Relaxed surfaces of RuGe (Pm-3m)

Miller indices refer to the conventional cell with roughly a = 3.0 Å. A slab's termination, or an adsorbate's site, needn't be the most stable one. Unless it was free, the lattice is the bulk crystal's, which may come from another functional.

A (110) slab (7 Ge and 7 Ru atoms), relaxed in r2SCAN:
14
Lattice="3.0095 0 0 0 4.2561 0 0 0 27.1882" pbc="T T F"
Ge 1.505 0 7.083
Ru 0 2.128 7.322
Ge 1.505 2.128 9.31
Ru 0 0 9.381
Ge 1.505 0 11.455
Ru 0 2.128 11.479
Ru 0 0 13.594
Ge 1.505 2.128 13.594
Ge 1.505 0 15.733
Ru 0 2.128 15.709
Ru 0 0 17.807
Ge 1.505 2.128 17.879
Ru 0 2.128 19.866
Ge 1.505 0 20.105

A (100) slab (10 Ge and 10 Ru atoms), relaxed in r2SCAN:
20
Lattice="4.2561 0 0 0 4.2561 0 0 0 29.4675" pbc="T T F"
Ge 2.128 0 7.509
Ru 0 0 8.796
Ru 2.128 2.128 8.796
Ge 0 2.128 10.028
Ge 2.128 0 10.283
Ru 0 0 11.753
Ru 2.128 2.128 11.753
Ge 0 2.128 13.181
Ge 2.128 0 13.257
Ru 0 0 14.734
Ru 2.128 2.128 14.734
Ge 0 2.128 16.211
Ge 2.128 0 16.286
Ru 0 0 17.714
Ru 2.128 2.128 17.714
Ge 0 2.128 19.184
Ge 2.128 0 19.439
Ru 0 0 20.672
Ru 2.128 2.128 20.672
Ge 0 2.128 21.958

A (320) slab (30 Ge and 30 Ru atoms), relaxed in r2SCAN:
60
Lattice="6.019 0 0 0 10.8509 0 0 0 26.9402" pbc="T T F"
Ge 1.505 10.788 7.394
Ru 0.002 1.858 7.875
Ru 3.007 1.858 7.875
Ge 1.505 3.847 7.89
Ge 4.514 3.89 7.936
Ru 0.002 5.806 8.612
Ru 3.008 5.806 8.612
Ge 4.514 7.899 8.666
Ge 1.505 7.841 8.777
Ru 0.01 9.86 9.245
Ru 3 9.86 9.245
Ge 4.514 1.091 9.621
Ge 1.505 1.358 9.76
Ru 3.014 3.39 10.293
Ru 6.015 3.39 10.293
Ge 1.505 5.407 10.58
Ge 4.514 5.449 10.585
Ru 3.01 7.5 11.02
Ru 6.018 7.5 11.02
Ge 4.514 9.533 11.344
Ge 1.505 9.56 11.272
Ru 3.016 0.771 11.716
Ru 6.012 0.771 11.716
Ge 1.505 2.939 12.234
Ge 4.514 2.892 12.199
Ru 3.011 5.06 12.728
Ru 6.018 5.06 12.728
Ge 1.505 7.123 13.065
Ge 4.514 7.119 13.102
Ru 0 9.182 13.47
Ru 3.009 9.182 13.47
Ge 1.505 0.394 13.838
Ge 4.514 0.39 13.875
Ru 0.001 2.452 14.213
Ru 3.008 2.452 14.213
Ge 1.505 4.62 14.742
Ge 4.514 4.573 14.706
Ru 0.007 6.741 15.224
Ru 3.003 6.741 15.224
Ge 1.505 8.83 15.597
Ge 4.514 8.803 15.668
Ru 0.001 0.012 15.921
Ru 3.009 0.012 15.921
Ge 1.505 2.064 16.355
Ge 4.514 2.105 16.361
Ru 0.004 4.122 16.648
Ru 3.005 4.122 16.648
Ge 4.514 6.154 17.18
Ge 1.505 6.421 17.319
Ru 3.019 8.503 17.695
Ru 6.009 8.503 17.695
Ge 4.514 10.522 18.163
Ru 3.011 1.706 18.328
Ru 6.017 1.706 18.328
Ge 1.505 10.464 18.275
Ge 1.505 3.622 19.004
Ge 4.514 3.665 19.051
Ru 3.012 5.654 19.065
Ru 6.017 5.654 19.065
Ge 4.514 7.575 19.546

A (211) slab (26 Ge and 26 Ru atoms), relaxed in r2SCAN:
52
Lattice="5.2126 0 0 0 8.5121 0 0 0 30.3921" pbc="T T F"
Ge 0.92 8.499 7.293
Ru 3.544 8.509 7.508
Ge 4.308 2.195 8.334
Ge 4.318 6.319 8.339
Ru 1.681 2.047 8.597
Ru 1.695 6.454 8.611
Ge 2.543 4.247 9.437
Ru 5.108 4.259 9.635
Ge 2.587 8.511 9.746
Ru 5.184 8.507 9.84
Ge 0.82 2.137 10.889
Ru 3.449 2.147 10.94
Ge 0.826 6.374 10.901
Ru 3.461 6.369 10.963
Ge 4.306 4.256 12.048
Ru 1.69 4.258 12.119
Ru 1.747 0 12.195
Ge 4.318 8.509 12.164
Ge 2.59 2.139 13.342
Ru 5.194 2.133 13.362
Ge 2.595 6.375 13.363
Ru 5.212 6.381 13.39
Ge 0.856 4.256 14.562
Ru 3.46 4.259 14.565
Ge 0.866 8.511 14.597
Ru 3.484 8.51 14.613
Ru 1.729 2.13 15.779
Ge 4.346 2.129 15.796
Ru 1.752 6.381 15.827
Ge 4.357 6.384 15.831
Ru 0.001 4.259 17.002
Ge 2.617 4.265 17.029
Ru 0.018 8.507 17.03
Ge 2.622 8.501 17.05
Ge 0.895 2.131 18.228
Ru 3.466 2.128 18.197
Ge 0.906 6.385 18.344
Ru 3.523 6.382 18.273
Ru 1.752 4.271 19.429
Ge 4.387 4.266 19.491
Ru 1.763 8.493 19.452
Ge 4.393 8.503 19.503
Ru 0.028 2.133 20.552
Ge 2.626 2.129 20.646
Ru 0.104 6.382 20.757
Ge 2.67 6.393 20.955
Ru 3.532 0.081 21.795
Ru 3.518 4.186 21.781
Ge 0.895 4.321 22.053
Ge 0.904 8.446 22.058
Ru 1.668 2.131 22.884
Ge 4.293 2.141 23.1

A (211) slab (13 Ge and 13 Ru atoms), relaxed in r2SCAN:
26
Lattice="4.2561 0 0 0 5.2126 0 0 0 29.1634" pbc="T T F"
Ge 0 4.331 7.26
Ru 0 1.683 7.455
Ge 2.128 2.539 8.285
Ru 2.128 5.103 8.483
Ge 0 0.846 9.723
Ru 0 3.463 9.738
Ge 2.128 4.294 10.847
Ru 2.128 1.706 10.918
Ge 0 2.597 12.137
Ru 0 5.205 12.157
Ge 2.128 0.853 13.35
Ru 2.128 3.469 13.364
Ru 0 1.738 14.582
Ge 0 4.344 14.582
Ru 2.128 0.006 15.8
Ge 2.128 2.622 15.813
Ge 0 0.878 17.027
Ru 0 3.483 17.006
Ru 2.128 1.769 18.246
Ge 2.128 4.394 18.317
Ru 0 0.012 19.425
Ge 0 2.629 19.44
Ru 2.128 3.584 20.68
Ge 2.128 0.937 20.879
Ru 0 1.792 21.708
Ge 0 4.356 21.904

A (221) slab (30 Ge and 30 Ru atoms), relaxed in r2SCAN:
60
Lattice="6.7294 0 0 -2.6918 8.0753 0 0 0 29.4675" pbc="T T F"
Ge 0.734 0.249 7.397
Ru 1.5 2.609 7.922
Ru 0.067 6.872 7.938
Ge 3.547 1.173 8.002
Ge 1.976 5.139 8.109
Ru 2.759 7.626 8.739
Ru 4.022 3.578 8.886
Ge -0.649 2.11 9.051
Ge -1.959 5.987 9.069
Ru 1.326 0.442 9.846
Ru 0.023 4.494 9.772
Ge 2.046 2.892 10.25
Ge 0.659 6.979 10.261
Ru 2.707 5.439 10.746
Ru 4.077 1.311 10.767
Ge 4.732 3.826 11.229
Ge 3.387 7.854 11.173
Ru 0.011 2.257 11.763
Ru -1.334 6.273 11.767
Ge 2.042 0.677 12.25
Ge 0.685 4.716 12.185
Ru 2.713 3.148 12.734
Ru 1.361 7.182 12.763
Ge 4.729 1.568 13.229
Ge 3.367 5.615 13.223
Ru 0.008 0.003 13.745
Ru 5.382 4.037 13.75
Ge 0.668 2.474 14.222
Ge -0.671 6.498 14.226
Ru 2.692 0.897 14.734
Ru 1.346 4.935 14.734
Ge 3.362 3.372 15.242
Ge 2.023 7.396 15.246
Ru 5.376 1.791 15.723
Ru 4.039 5.833 15.718
Ge 0.654 0.226 16.239
Ge -0.675 4.255 16.244
Ru 1.331 2.687 16.704
Ru -0.021 6.722 16.733
Ge 3.342 1.117 17.218
Ge 2.007 5.154 17.283
Ru 4.026 3.597 17.7
Ru 2.681 7.612 17.705
Ge 4.69 6.044 18.238
Ge 6.034 2.016 18.295
Ru 1.307 0.484 18.7
Ru -0.015 4.43 18.722
Ge 2.033 2.891 19.206
Ge 0.646 6.978 19.217
Ru 4.058 1.353 19.621
Ru 2.668 5.376 19.696
Ge 4.65 3.882 20.399
Ge 3.341 7.76 20.416
Ru -1.33 6.292 20.582
Ru -0.067 2.244 20.729
Ge 0.716 4.731 21.358
Ge 1.837 0.621 21.466
Ru 2.625 2.998 21.53
Ru 1.192 7.261 21.546
Ge 4.649 1.546 22.071
